Relaxed structures from a DFT study of the gas-phase silylation AlCl3 + Si2H6 → Al(SiH3)Cl2 + SiH3Cl

They can include metastable forms and fragments. Learned potentials proposed many of the starting structures.

A free molecule (6 H and 2 Si atoms, singlet), relaxed in ωB97X-D3(BJ):
8
pbc="F F F"
Si 0.552 -0.779 -0.668
H -0.365 -1.297 -1.719
H 1.024 -1.923 0.158
H 1.727 -0.151 -1.328
Si -0.552 0.779 0.668
H 0.365 1.298 1.718
H -1.727 0.151 1.329
H -1.024 1.922 -0.159

A free molecule (1 Al, 2 Cl, 3 H and 1 Si atoms, singlet), relaxed in ωB97X-D3(BJ):
7
pbc="F F F"
Al -0.696 -1.05 -0.272
Cl -0.526 -2.004 -2.121
Cl -2.074 -1.845 1.08
Si 0.621 0.908 0.252
H 1.968 0.811 -0.37
H -0.063 2.114 -0.291
H 0.77 1.068 1.722

A free molecule (1 Cl, 3 H and 1 Si atoms, singlet), relaxed in ωB97X-D3(BJ):
5
pbc="F F F"
Si -0.018 0.098 0.083
H 0.032 -0.436 1.462
H 1.063 1.087 -0.128
H -1.338 0.709 -0.188
Cl 0.26 -1.458 -1.229

The reactants' complex (1 Al, 3 Cl, 6 H and 2 Si atoms, singlet), relaxed in ωB97X-D3(BJ):
12
pbc="F F F"
Al -0.895 -1.889 0.186
Cl -0.689 -3.767 -0.69
Cl -0.14 -1.585 2.113
Cl -2.493 -0.677 -0.412
Si -0.183 1.87 0.296
H 0.756 2.984 0.6
H -0.905 1.469 1.52
H -1.107 2.292 -0.783
Si 1.195 0.173 -0.515
H 1.714 0.492 -1.869
H 2.297 -0.24 0.378
H 0.45 -1.121 -0.824
